Relaxed structures from a DFT study of these cases:
- a 2-atom Pd cluster on monolayer MoS2
- a single Pd adatom on monolayer MoS2
- a 3-atom Pd cluster on monolayer MoS2
- a 4-atom Pd cluster on monolayer MoS2
- a 5-atom Pd cluster on monolayer MoS2
- a 6-atom Pd cluster on monolayer MoS2

They can include metastable forms and reference structures, such as a clean host or a free molecule. Learned potentials proposed many of the starting structures, and made any amorphous part.

A slab (Mo16PdS32), relaxed in r2SCAN+rVV10:
49
Lattice="12.6896 0 0 6.3448 10.9895 0 0 0 21.6" pbc="T T F"
S 1.586 0.913 1.996
S 4.755 0.913 1.985
S 7.931 0.916 1.981
S 11.107 0.913 1.985
S 3.17 3.665 1.987
S 6.345 3.668 1.986
S 9.517 3.668 1.985
S 12.692 3.665 1.987
S 4.761 6.412 1.997
S 7.931 6.437 2.045
S 11.101 6.412 1.996
S 14.276 6.408 1.987
S 6.368 9.144 2.045
S 9.494 9.144 2.045
S 12.686 9.156 1.985
S 15.866 9.156 1.986
Mo 6.347 0.001 3.539
Mo 9.515 0.002 3.539
Mo 1.587 2.748 3.547
Mo 4.76 2.747 3.539
Mo 7.931 2.745 3.539
Mo 11.102 2.747 3.539
Mo 3.172 5.494 3.547
Mo 12.69 5.495 3.547
Mo 14.276 8.243 3.539
Mo 3.179 0.015 3.558
Mo 12.683 0.015 3.559
Mo 6.336 5.482 3.559
Mo 9.527 5.482 3.559
Mo 7.931 8.242 3.622
Mo 11.119 8.241 3.558
Mo 17.433 8.241 3.559
S 1.586 0.924 5.109
S 4.772 0.929 5.102
S 7.931 0.916 5.094
S 11.09 0.929 5.102
S 6.34 3.645 5.102
S 9.522 3.645 5.102
S 3.174 3.662 5.098
S 12.688 3.662 5.098
S 4.751 6.407 5.109
S 11.111 6.407 5.109
S 14.276 6.412 5.098
S 12.708 9.163 5.102
S 15.844 9.163 5.102
S 7.931 6.297 5.167
S 6.246 9.215 5.167
S 9.616 9.215 5.167
Pd 7.931 8.242 6.426

A slab (Mo16PdS32), relaxed in PBEsol:
49
Lattice="12.5632 0 0 6.2816 10.8801 0 0 0 21.3849" pbc="T T F"
S 4.706 0.904 1.946
S 7.852 0.907 1.942
S 10.998 0.904 1.946
S 3.138 3.629 1.948
S 6.282 3.632 1.946
S 9.422 3.632 1.946
S 12.566 3.629 1.948
S 14.134 6.343 1.948
S 12.558 9.064 1.946
S 15.709 9.064 1.946
S 1.57 0.904 1.959
S 4.714 6.348 1.959
S 10.99 6.348 1.959
S 7.852 6.377 2.01
S 6.308 9.052 2.01
S 9.397 9.052 2.01
Mo 3.148 0.014 3.524
Mo 6.283 0.001 3.503
Mo 9.421 0 3.503
Mo 12.556 0.014 3.524
Mo 4.712 2.72 3.502
Mo 7.852 2.719 3.503
Mo 10.992 2.72 3.502
Mo 14.134 2.722 3.511
Mo 3.139 5.439 3.511
Mo 6.273 5.427 3.524
Mo 9.431 5.427 3.524
Mo 12.565 5.439 3.511
Mo 11.009 8.159 3.524
Mo 14.134 8.161 3.502
Mo 17.258 8.159 3.524
Mo 7.852 8.16 3.592
S 1.57 0.915 5.076
S 4.726 0.921 5.068
S 7.852 0.907 5.06
S 10.978 0.921 5.068
S 3.143 3.626 5.065
S 6.277 3.607 5.069
S 9.427 3.607 5.068
S 12.561 3.626 5.065
S 7.852 6.223 5.138
S 4.704 6.343 5.076
S 11 6.343 5.076
S 14.134 6.349 5.065
S 6.174 9.129 5.138
S 9.53 9.129 5.139
S 12.583 9.073 5.069
S 15.684 9.073 5.068
Pd 7.852 8.16 6.364

A slab (Mo16PdS32), relaxed in rev-vdW-DF2:
49
Lattice="12.6803 0 0 6.3402 10.9815 0 0 0 21.5842" pbc="T T F"
S 1.585 0.912 1.982
S 4.752 0.911 1.971
S 7.925 0.914 1.968
S 11.1 0.911 1.97
S 3.168 3.662 1.971
S 6.341 3.666 1.97
S 9.509 3.666 1.97
S 12.683 3.662 1.971
S 4.757 6.407 1.982
S 7.926 6.434 2.033
S 11.093 6.407 1.982
S 14.266 6.402 1.971
S 6.364 9.137 2.033
S 9.486 9.137 2.033
S 15.856 9.15 1.97
S 12.675 9.15 1.97
Mo 6.342 0.001 3.538
Mo 9.509 0.001 3.538
Mo 1.585 2.747 3.543
Mo 4.756 2.745 3.535
Mo 7.925 2.744 3.537
Mo 11.094 2.745 3.535
Mo 3.168 5.49 3.544
Mo 12.682 5.49 3.543
Mo 14.265 8.237 3.534
Mo 3.177 0.014 3.556
Mo 12.674 0.014 3.557
Mo 6.331 5.478 3.556
Mo 9.519 5.478 3.557
Mo 7.925 8.236 3.625
Mo 11.111 8.235 3.556
Mo 17.42 8.235 3.556
S 1.585 0.925 5.117
S 4.769 0.929 5.112
S 7.925 0.916 5.104
S 11.081 0.93 5.111
S 6.335 3.641 5.111
S 9.515 3.641 5.111
S 3.172 3.659 5.107
S 12.679 3.659 5.107
S 4.747 6.402 5.118
S 11.104 6.401 5.118
S 14.265 6.408 5.107
S 12.7 9.155 5.111
S 15.831 9.156 5.111
S 7.925 6.289 5.177
S 6.239 9.209 5.177
S 9.611 9.21 5.177
Pd 7.925 8.236 6.458

A slab (Mo16Pd2S32), relaxed in r2SCAN+rVV10:
50
Lattice="12.6896 0 0 6.3448 10.9895 0 0 0 21.6" pbc="T T F"
S 1.594 0.923 1.974
S 4.765 0.916 1.974
S 7.948 0.908 2.034
S 3.164 3.666 1.981
S 6.344 3.664 1.976
S 9.532 3.653 2.034
S 12.668 3.655 2.031
S 4.752 6.416 1.98
S 7.934 6.405 1.974
S 11.107 6.408 1.991
S 14.27 6.414 1.991
S 6.343 9.148 1.973
S 9.525 9.154 1.974
S 12.694 9.156 1.991
S 15.858 9.181 2.032
S 11.088 0.924 2.062
Mo 3.178 0 3.528
Mo 6.329 -0.001 3.55
Mo 4.754 2.75 3.531
Mo 6.34 5.497 3.531
Mo 9.51 5.509 3.55
Mo 15.861 5.495 3.541
Mo 7.933 8.237 3.528
Mo 11.104 8.242 3.543
Mo 6.382 10.968 3.537
Mo 1.596 2.748 3.551
Mo 7.906 2.762 3.558
Mo 11.11 2.758 3.607
Mo 12.695 5.503 3.558
Mo 4.763 8.233 3.551
Mo 14.271 8.233 3.558
Mo 15.857 10.979 3.608
S 1.61 0.908 5.092
S 4.742 0.92 5.093
S 3.184 3.665 5.097
S 6.315 3.681 5.096
S 4.763 6.4 5.097
S 7.919 6.422 5.093
S 11.099 6.418 5.103
S 14.282 6.407 5.111
S 6.363 9.141 5.092
S 9.515 9.159 5.086
S 12.681 9.158 5.103
S 11.217 0.85 5.157
S 7.84 0.963 5.152
S 9.43 3.718 5.151
S 12.763 3.709 5.167
S 15.86 9.071 5.167
Pd 9.532 0.089 6.488
Pd 11.032 2.69 6.487

A slab (Mo16Pd2S32), relaxed in PBEsol:
50
Lattice="12.5632 0 0 6.2816 10.8801 0 0 0 21.3849" pbc="T T F"
S 1.579 0.915 1.933
S 4.718 0.906 1.933
S 3.131 3.63 1.941
S 6.281 3.627 1.936
S 7.856 6.341 1.934
S 4.704 6.354 1.941
S 6.278 9.055 1.933
S 9.431 9.062 1.933
S 7.873 0.898 1.999
S 10.974 0.918 2.03
S 9.441 3.613 1.999
S 12.538 3.617 1.996
S 10.997 6.343 1.952
S 14.127 6.351 1.952
S 12.569 9.065 1.952
S 15.7 9.094 1.996
Mo 3.146 0 3.489
Mo 1.58 2.721 3.516
Mo 4.706 2.723 3.493
Mo 7.826 2.735 3.524
Mo 6.277 5.443 3.493
Mo 12.568 5.449 3.523
Mo 15.703 5.441 3.504
Mo 9.415 5.455 3.514
Mo 4.716 8.151 3.516
Mo 7.855 8.155 3.489
Mo 10.993 8.16 3.506
Mo 14.129 8.151 3.523
Mo 6.321 10.857 3.499
Mo 12.547 10.879 3.514
Mo 10.999 2.731 3.58
Mo 15.698 10.869 3.58
S 11.119 0.834 5.125
S 1.596 0.898 5.058
S 4.693 0.912 5.058
S 7.75 0.959 5.121
S 3.153 3.629 5.063
S 6.248 3.646 5.063
S 9.326 3.688 5.122
S 12.645 3.678 5.14
S 4.716 6.335 5.063
S 14.142 6.342 5.078
S 7.839 6.359 5.058
S 10.988 6.354 5.07
S 6.302 9.048 5.058
S 15.701 8.97 5.139
S 9.42 9.068 5.051
S 12.554 9.067 5.07
Pd 9.433 0.082 6.423
Pd 10.928 2.67 6.424

A slab (Mo16Pd2S32), relaxed in rev-vdW-DF2:
50
Lattice="12.6803 0 0 6.3402 10.9815 0 0 0 21.5842" pbc="T T F"
S 1.592 0.922 1.959
S 4.761 0.915 1.96
S 7.942 0.907 2.019
S 9.525 3.65 2.019
S 3.162 3.663 1.966
S 6.339 3.661 1.961
S 12.658 3.652 2.017
S 4.748 6.412 1.966
S 7.928 6.401 1.96
S 11.099 6.403 1.975
S 14.26 6.409 1.975
S 6.338 9.142 1.959
S 9.517 9.147 1.96
S 12.684 9.15 1.975
S 15.847 9.175 2.017
S 11.08 0.924 2.05
Mo 3.175 0 3.525
Mo 1.595 2.746 3.548
Mo 4.751 2.748 3.529
Mo 6.336 5.493 3.529
Mo 9.503 5.506 3.547
Mo 15.849 5.492 3.539
Mo 4.76 8.227 3.549
Mo 7.928 8.231 3.525
Mo 11.095 8.236 3.539
Mo 6.377 10.96 3.535
Mo 12.664 10.98 3.547
Mo 7.901 2.76 3.556
Mo 11.102 2.757 3.608
Mo 12.685 5.5 3.554
Mo 14.26 8.227 3.554
Mo 15.844 10.97 3.608
S 1.609 0.908 5.103
S 4.739 0.92 5.102
S 3.182 3.662 5.107
S 6.31 3.678 5.107
S 4.76 6.395 5.107
S 7.913 6.418 5.102
S 11.091 6.413 5.112
S 14.272 6.402 5.12
S 6.359 9.134 5.103
S 9.508 9.152 5.095
S 12.672 9.151 5.112
S 11.209 0.849 5.164
S 7.832 0.963 5.159
S 9.423 3.717 5.16
S 12.757 3.708 5.175
S 15.847 9.061 5.175
Pd 9.524 0.083 6.519
Pd 11.03 2.692 6.519

A slab (Mo16Pd3S32), relaxed in r2SCAN+rVV10:
51
Lattice="12.6896 0 0 6.3448 10.9895 0 0 0 21.6" pbc="T T F"
S 1.595 0.925 2.006
S 4.758 0.916 1.992
S 7.931 0.915 1.992
S 11.095 0.923 2.007
S 3.175 3.663 1.99
S 6.343 3.664 1.993
S 9.514 3.662 1.989
S 12.69 3.664 1.992
S 4.757 6.401 2.008
S 7.933 6.4 2.008
S 11.104 6.41 1.991
S 14.275 6.41 1.991
S 6.346 9.158 2.022
S 9.528 9.161 2.006
S 12.691 9.16 1.989
S 15.853 9.161 2.008
Mo 6.343 0.001 3.548
Mo 12.69 0.031 3.546
Mo 4.758 2.746 3.549
Mo 7.928 2.746 3.547
Mo 12.689 5.494 3.546
Mo 7.957 8.227 3.547
Mo 17.422 8.227 3.549
Mo 3.186 0.008 3.561
Mo 9.502 0.007 3.562
Mo 1.594 2.757 3.551
Mo 11.095 2.756 3.551
Mo 3.168 5.484 3.551
Mo 6.343 5.478 3.562
Mo 9.52 5.483 3.551
Mo 11.116 8.244 3.55
Mo 14.264 8.244 3.551
S 1.625 0.949 5.139
S 4.772 0.923 5.109
S 7.917 0.924 5.107
S 11.067 0.948 5.138
S 6.346 3.647 5.108
S 3.177 3.661 5.112
S 9.514 3.661 5.108
S 12.69 3.667 5.103
S 4.75 6.359 5.141
S 7.94 6.361 5.14
S 11.106 6.41 5.102
S 14.273 6.408 5.101
S 6.347 9.161 5.054
S 9.566 9.176 5.139
S 12.69 9.163 5.111
S 15.814 9.176 5.141
Pd 4.918 8.33 6.588
Pd 7.776 8.332 6.592
Pd 6.347 10.804 6.598

A slab (Mo16Pd3S32), relaxed in r2SCAN+rVV10:
51
Lattice="12.6896 0 0 6.3448 10.9895 0 0 0 21.6" pbc="T T F"
S 1.584 0.914 1.991
S 4.746 0.913 1.971
S 7.943 0.915 1.971
S 11.105 0.915 1.991
S 3.164 3.654 1.971
S 6.345 3.663 1.964
S 9.524 3.654 1.971
S 12.69 3.678 2.023
S 4.764 6.421 1.97
S 7.926 6.421 1.971
S 11.116 6.418 2.05
S 6.345 9.16 1.99
S 9.53 9.151 2.022
S 15.851 9.152 2.022
S 14.265 6.417 2.05
S 12.69 9.145 2.05
Mo -0.001 -0.001 3.549
Mo 6.345 0.038 3.532
Mo 4.757 2.746 3.522
Mo 7.931 2.747 3.523
Mo 3.206 5.476 3.533
Mo 6.344 5.495 3.523
Mo 9.484 5.476 3.532
Mo 3.164 0.006 3.553
Mo 9.524 0.007 3.552
Mo 1.587 2.737 3.553
Mo 11.101 2.737 3.552
Mo 12.689 5.47 3.595
Mo 4.768 8.245 3.552
Mo 7.921 8.245 3.552
Mo 11.082 8.254 3.595
Mo 14.297 8.255 3.594
S 1.584 0.914 5.108
S 4.758 0.937 5.089
S 7.933 0.936 5.09
S 11.105 0.915 5.109
S 3.19 3.652 5.089
S 6.344 3.663 5.074
S 9.501 3.651 5.089
S 4.778 6.403 5.09
S 7.912 6.402 5.089
S 11.002 6.353 5.145
S 14.378 6.353 5.145
S 6.345 9.16 5.108
S 12.69 9.275 5.144
S 12.69 3.583 5.167
S 9.448 9.197 5.166
S 15.933 9.199 5.167
Pd 12.691 5.623 6.534
Pd 11.219 8.177 6.537
Pd 14.166 8.179 6.533

A slab (Mo16Pd3S32, net moment 2 μB), relaxed in r2SCAN+rVV10:
51
Lattice="12.6896 0 0 6.3448 10.9895 0 0 0 21.6" pbc="T T F"
S 1.587 0.915 2.006
S 4.758 0.916 2.006
S 7.927 0.919 1.998
S 11.11 0.919 1.999
S 3.175 3.657 2.001
S 6.341 3.662 2.002
S 9.518 3.665 2.002
S 12.69 3.658 1.999
S 4.762 6.411 1.995
S 7.932 6.413 2.002
S 11.098 6.411 1.998
S 14.273 6.402 1.999
S 6.35 9.16 2.002
S 9.516 9.16 2.004
S 12.682 9.164 1.993
S 15.87 9.163 2
Mo 9.518 0.011 3.548
Mo 14.269 8.246 3.54
Mo -0.001 -0.001 3.559
Mo 3.172 -0.001 3.56
Mo 1.586 2.747 3.558
Mo 4.757 2.746 3.561
Mo 7.929 2.748 3.554
Mo 11.104 2.746 3.557
Mo 3.178 5.49 3.551
Mo 6.344 5.495 3.553
Mo 9.515 5.496 3.557
Mo 12.68 5.488 3.55
Mo 4.765 8.239 3.554
Mo 7.931 8.243 3.559
Mo 11.104 8.242 3.554
Mo 12.689 10.988 3.557
S 1.586 0.917 5.115
S 4.76 0.913 5.115
S 7.932 0.917 5.111
S 11.103 0.916 5.113
S 3.172 3.666 5.115
S 6.346 3.665 5.112
S 9.516 3.663 5.111
S 12.69 3.663 5.113
S 4.759 6.409 5.109
S 7.929 6.411 5.113
S 11.104 6.412 5.112
S 14.274 6.408 5.101
S 6.345 9.157 5.116
S 9.521 9.157 5.114
S 12.696 9.152 5.109
S 15.862 9.163 5.101
Pd 14.407 6.696 7.287
Pd 15.68 8.9 7.288
Pd 15.103 7.763 9.508

A slab (Mo16Pd3S32), relaxed in r2SCAN+rVV10:
51
Lattice="12.6896 0 0 6.3448 10.9895 0 0 0 21.6" pbc="T T F"
S 1.588 0.915 1.991
S 4.757 0.915 1.991
S 7.928 0.907 2.006
S 11.107 0.907 2.006
S 3.172 3.663 1.987
S 6.336 3.665 2.006
S 9.517 3.663 2.032
S 12.699 3.665 2.006
S 4.759 6.411 1.99
S 7.925 6.418 2.006
S 11.109 6.417 2.006
S 14.276 6.411 1.99
S 6.345 9.158 1.987
S 9.517 9.16 1.991
S 12.69 9.158 1.987
S 15.862 9.158 1.99
Mo 3.173 0 3.547
Mo 3.173 5.495 3.546
Mo 4.759 8.242 3.546
Mo 14.276 8.242 3.546
Mo 6.349 10.978 3.55
Mo 4.746 2.75 3.55
Mo 7.9 2.73 3.554
Mo 11.135 2.729 3.553
Mo 1.598 2.75 3.55
Mo 6.332 5.503 3.56
Mo 9.517 5.531 3.553
Mo 12.703 5.502 3.56
Mo 7.923 8.252 3.55
Mo 11.112 8.251 3.55
Mo 12.685 10.978 3.55
Mo 15.863 10.974 3.56
S 1.589 0.914 5.101
S 4.756 0.914 5.102
S 7.921 0.857 5.143
S 11.113 0.858 5.143
S 3.172 3.668 5.109
S 6.289 3.684 5.144
S 9.518 3.663 5.052
S 12.744 3.684 5.143
S 4.745 6.419 5.106
S 7.886 6.448 5.144
S 11.149 6.448 5.143
S 14.29 6.419 5.106
S 15.862 9.142 5.106
S 6.34 9.155 5.109
S 9.517 9.161 5.101
S 12.694 9.155 5.109
Pd 8.074 2.831 6.57
Pd 10.957 2.831 6.573
Pd 9.516 5.328 6.571

A slab (Mo16Pd3S32), relaxed in r2SCAN+rVV10:
51
Lattice="12.6896 0 0 6.3448 10.9895 0 0 0 21.6" pbc="T T F"
S 4.762 0.927 1.97
S 7.927 0.927 1.97
S 3.16 3.656 2.02
S 6.345 3.665 1.99
S 9.529 3.656 2.02
S 4.76 6.41 1.99
S 7.93 6.41 1.99
S 11.092 6.408 1.97
S 14.287 6.408 1.97
S 9.51 9.149 1.97
S 15.869 9.149 1.97
S 6.345 9.171 2.02
S 12.69 9.158 1.962
S 1.574 0.923 2.051
S 11.115 0.922 2.051
S 12.69 3.649 2.051
Mo 6.345 0.001 3.522
Mo 6.345 5.495 3.548
Mo 12.69 5.533 3.533
Mo 11.103 8.242 3.521
Mo 14.277 8.242 3.522
Mo 9.551 10.97 3.533
Mo 15.828 10.97 3.534
Mo 1.608 2.76 3.597
Mo 4.768 2.751 3.552
Mo 7.922 2.75 3.552
Mo 11.081 2.76 3.597
Mo 3.18 5.501 3.552
Mo 9.51 5.502 3.552
Mo 4.757 8.233 3.552
Mo 7.933 8.233 3.552
Mo 6.345 10.964 3.597
S 1.688 0.857 5.146
S 4.779 0.907 5.09
S 7.911 0.907 5.09
S 11.002 0.857 5.145
S 6.345 3.666 5.109
S 12.689 3.781 5.146
S 4.761 6.409 5.109
S 7.929 6.409 5.109
S 11.101 6.432 5.09
S 14.278 6.432 5.09
S 9.535 9.145 5.09
S 15.844 9.145 5.09
S 12.69 9.158 5.073
S 3.244 3.704 5.168
S 9.446 3.704 5.168
S 6.345 9.076 5.168
Pd 12.69 0.119 6.529
Pd 11.207 2.688 6.529
Pd 14.174 2.689 6.528

A slab (Mo16Pd3S32, net moment 2 μB), relaxed in r2SCAN+rVV10:
51
Lattice="12.6896 0 0 6.3448 10.9895 0 0 0 21.6" pbc="T T F"
S 1.578 0.911 1.986
S 4.759 0.916 1.976
S 7.942 0.919 1.997
S 11.095 0.909 2
S 3.173 3.663 1.976
S 6.353 3.668 1.989
S 9.518 3.667 1.996
S 12.686 3.655 1.98
S 4.767 6.419 1.997
S 7.935 6.41 1.996
S 11.101 6.411 2.001
S 14.283 6.438 2.028
S 12.716 9.15 2.03
S 6.335 9.153 2.001
S 9.51 9.158 1.982
S 15.841 9.146 2.053
Mo 3.169 0 3.537
Mo 6.34 0.021 3.543
Mo 1.584 2.744 3.537
Mo 4.758 2.747 3.533
Mo 11.104 2.746 3.548
Mo 3.188 5.48 3.542
Mo 12.693 5.475 3.539
Mo 7.93 8.243 3.549
Mo 11.09 8.255 3.544
Mo 9.515 0.01 3.572
Mo 7.933 2.751 3.551
Mo 6.349 5.495 3.551
Mo 9.513 5.493 3.558
Mo 4.766 8.236 3.573
Mo 14.27 8.239 3.62
Mo 19.032 10.988 3.552
S 1.59 0.917 5.095
S 4.747 0.931 5.093
S 7.922 0.927 5.112
S 11.113 0.927 5.112
S 3.179 3.645 5.093
S 6.342 3.662 5.098
S 9.52 3.663 5.109
S 12.691 3.651 5.1
S 14.284 6.293 5.144
S 4.763 6.396 5.112
S 7.931 6.412 5.109
S 11.125 6.421 5.106
S 6.359 9.161 5.113
S 9.507 9.166 5.102
S 12.594 9.227 5.147
S 15.921 9.193 5.176
Pd 14.197 8.183 6.49
Pd 12.031 6.807 7.184
Pd 13.656 7.499 8.961

A slab (Mo16Pd3S32), relaxed in PBEsol:
51
Lattice="12.5632 0 0 6.2816 10.8801 0 0 0 21.3849" pbc="T T F"
S 3.141 3.626 1.945
S 4.713 6.346 1.949
S 14.132 6.346 1.949
S 6.282 9.067 1.945
S 12.562 9.067 1.945
S 15.704 9.069 1.949
S 1.572 0.906 1.951
S 4.709 0.906 1.951
S 7.849 0.899 1.97
S 10.995 0.899 1.97
S 6.273 3.628 1.97
S 9.422 3.627 2.005
S 12.571 3.628 1.97
S 7.846 6.353 1.97
S 10.998 6.353 1.97
S 9.422 9.069 1.951
Mo 3.141 0 3.51
Mo 1.584 2.722 3.514
Mo 4.698 2.722 3.514
Mo 7.817 2.7 3.524
Mo 11.028 2.7 3.524
Mo 3.141 5.44 3.506
Mo 6.268 5.448 3.526
Mo 12.577 5.448 3.526
Mo 9.422 5.481 3.524
Mo 4.711 8.16 3.506
Mo 7.843 8.171 3.514
Mo 11.001 8.171 3.514
Mo 14.134 8.16 3.506
Mo 6.287 10.867 3.514
Mo 12.558 10.867 3.514
Mo 15.704 10.864 3.526
S 9.422 3.627 5.007
S 7.841 0.837 5.115
S 11.004 0.837 5.115
S 1.574 0.904 5.068
S 4.708 0.905 5.068
S 3.141 3.634 5.075
S 6.216 3.652 5.115
S 12.629 3.652 5.115
S 4.694 6.357 5.071
S 7.797 6.391 5.115
S 11.047 6.392 5.115
S 14.151 6.357 5.072
S 15.704 9.046 5.072
S 6.276 9.063 5.075
S 9.422 9.071 5.068
S 12.569 9.063 5.075
Pd 7.974 2.79 6.492
Pd 10.871 2.79 6.492
Pd 9.423 5.299 6.492

A slab (Mo16Pd3S32), relaxed in rev-vdW-DF2:
51
Lattice="12.6803 0 0 6.3402 10.9815 0 0 0 21.5842" pbc="T T F"
S 1.588 0.914 1.975
S 4.753 0.914 1.976
S 7.923 0.907 1.993
S 11.098 0.907 1.993
S 3.17 3.659 1.97
S 6.332 3.662 1.993
S 9.51 3.66 2.027
S 12.688 3.662 1.993
S 4.757 6.405 1.973
S 7.92 6.412 1.993
S 11.101 6.412 1.993
S 14.263 6.405 1.973
S 6.341 9.152 1.97
S 9.51 9.154 1.976
S 12.679 9.152 1.97
S 15.85 9.153 1.973
Mo 3.17 0 3.545
Mo 1.598 2.747 3.547
Mo 4.742 2.747 3.547
Mo 3.17 5.491 3.54
Mo 4.755 8.236 3.54
Mo 7.917 8.246 3.547
Mo 11.104 8.246 3.547
Mo 14.266 8.236 3.54
Mo 6.345 10.969 3.547
Mo 12.676 10.969 3.547
Mo 7.892 2.726 3.558
Mo 11.129 2.726 3.557
Mo 6.326 5.499 3.558
Mo 9.511 5.529 3.557
Mo 12.694 5.499 3.559
Mo 15.85 10.965 3.559
S 1.587 0.914 5.111
S 4.753 0.913 5.111
S 3.17 3.667 5.118
S 9.511 3.661 5.066
S 4.739 6.415 5.115
S 14.282 6.415 5.115
S 6.335 9.148 5.117
S 12.686 9.148 5.117
S 15.851 9.132 5.115
S 9.51 9.154 5.111
S 7.914 0.852 5.151
S 11.106 0.853 5.151
S 6.281 3.683 5.151
S 12.739 3.682 5.151
S 7.876 6.446 5.151
S 11.144 6.447 5.151
Pd 8.053 2.82 6.601
Pd 10.965 2.82 6.604
Pd 9.509 5.343 6.602

A slab (Mo16Pd3S32, net moment 2 μB), relaxed in PBEsol:
51
Lattice="12.5632 0 0 6.2816 10.8801 0 0 0 21.3849" pbc="T T F"
S 1.56 0.9 1.943
S 4.712 0.906 1.935
S 3.141 3.627 1.934
S 6.292 3.633 1.948
S 12.558 3.617 1.938
S 9.414 9.065 1.941
S 7.865 0.909 1.958
S 10.981 0.898 1.962
S 9.424 3.633 1.958
S 7.858 6.346 1.958
S 10.99 6.347 1.961
S 4.72 6.357 1.959
S 14.14 6.379 1.992
S 6.269 9.06 1.963
S 12.593 9.056 1.994
S 15.679 9.052 2.02
Mo 3.137 0.001 3.498
Mo 6.277 0.022 3.507
Mo 9.419 0.01 3.54
Mo 1.569 2.716 3.497
Mo 4.712 2.72 3.493
Mo 7.856 2.725 3.515
Mo 10.994 2.719 3.512
Mo 3.158 5.426 3.506
Mo 6.287 5.441 3.515
Mo 9.422 5.44 3.526
Mo 12.565 5.42 3.502
Mo 4.718 8.153 3.541
Mo 7.852 8.162 3.513
Mo 10.979 8.172 3.509
Mo 18.842 10.878 3.515
Mo 14.127 8.156 3.593
S 1.574 0.909 5.061
S 4.697 0.922 5.059
S 7.84 0.92 5.08
S 11.004 0.919 5.081
S 3.147 3.607 5.058
S 6.277 3.624 5.064
S 9.426 3.625 5.077
S 12.566 3.613 5.066
S 14.138 6.218 5.114
S 4.716 6.33 5.081
S 7.852 6.35 5.077
S 11.021 6.36 5.08
S 6.298 9.071 5.082
S 9.412 9.077 5.069
S 12.457 9.14 5.118
S 15.768 9.104 5.149
Pd 14.061 8.107 6.434
Pd 11.917 6.739 7.121
Pd 13.533 7.465 8.887

A slab (Mo16Pd3S32, net moment 2 μB), relaxed in rev-vdW-DF2:
51
Lattice="12.6803 0 0 6.3402 10.9815 0 0 0 21.5842" pbc="T T F"
S 1.575 0.908 1.968
S 4.754 0.915 1.959
S 7.939 0.919 1.981
S 11.083 0.907 1.986
S 3.171 3.661 1.958
S 6.351 3.668 1.973
S 9.513 3.667 1.981
S 12.675 3.65 1.961
S 4.765 6.415 1.982
S 7.931 6.405 1.982
S 11.091 6.405 1.982
S 14.272 6.438 2.015
S 6.327 9.145 1.987
S 12.711 9.14 2.016
S 15.825 9.137 2.044
S 9.502 9.152 1.965
Mo 3.167 0.001 3.533
Mo 6.336 0.023 3.537
Mo 1.584 2.741 3.53
Mo 4.756 2.745 3.527
Mo 11.097 2.744 3.545
Mo 7.93 2.751 3.547
Mo 3.188 5.476 3.538
Mo 6.346 5.492 3.549
Mo 12.682 5.47 3.533
Mo 7.925 8.238 3.547
Mo 11.081 8.248 3.539
Mo 19.018 10.98 3.549
Mo 9.507 0.01 3.574
Mo 9.509 5.49 3.559
Mo 4.762 8.229 3.573
Mo 14.258 8.232 3.628
S 1.588 0.918 5.105
S 4.743 0.93 5.102
S 7.912 0.929 5.122
S 11.106 0.927 5.124
S 3.176 3.641 5.101
S 12.684 3.647 5.109
S 6.336 3.657 5.107
S 9.513 3.659 5.12
S 4.759 6.389 5.123
S 7.926 6.409 5.121
S 11.123 6.42 5.118
S 6.355 9.154 5.125
S 9.501 9.161 5.112
S 14.27 6.277 5.153
S 12.573 9.226 5.156
S 15.915 9.188 5.19
Pd 14.183 8.177 6.508
Pd 12.006 6.792 7.211
Pd 13.658 7.497 8.99

A slab (Mo16Pd4S32), relaxed in r2SCAN+rVV10:
52
Lattice="12.6896 0 0 6.3448 10.9895 0 0 0 21.6" pbc="T T F"
S 1.58 0.905 2
S 4.748 0.911 1.989
S 7.921 0.918 1.969
S 11.12 0.926 1.986
S 3.174 3.642 1.992
S 6.34 3.653 1.971
S 9.527 3.67 1.986
S 12.687 3.659 2.006
S 4.774 6.429 2.019
S 7.948 6.42 1.987
S 11.097 6.409 2.006
S 14.275 6.409 2.017
S 6.331 9.15 2.038
S 9.504 9.159 1.999
S 12.672 9.17 1.989
S 15.886 9.163 2.018
Mo 6.335 0.007 3.545
Mo 9.518 0.033 3.531
Mo 4.76 2.735 3.548
Mo 7.93 2.747 3.526
Mo 3.198 5.462 3.535
Mo 6.374 5.479 3.531
Mo 14.26 8.282 3.532
Mo 0.001 0.003 3.568
Mo 1.586 2.731 3.556
Mo 11.102 2.742 3.553
Mo 9.512 5.496 3.554
Mo 12.67 5.484 3.554
Mo 4.764 8.246 3.596
Mo 7.934 8.241 3.568
Mo 11.09 8.25 3.554
Mo 9.513 10.987 3.556
S 14.301 6.428 5.048
S 1.59 0.912 5.117
S 4.76 0.915 5.107
S 7.926 0.934 5.087
S 11.096 0.919 5.109
S 3.174 3.614 5.136
S 12.69 3.616 5.141
S 6.36 3.65 5.088
S 9.508 3.657 5.095
S 4.824 6.318 5.139
S 7.93 6.403 5.109
S 11.063 6.436 5.14
S 9.517 9.162 5.116
S 12.649 9.184 5.133
S 15.812 9.26 5.138
S 6.391 9.185 5.177
Pd 17.292 8.154 6.514
Pd 12.884 5.603 6.58
Pd 15.748 5.615 6.636
Pd 14.327 8.075 6.647
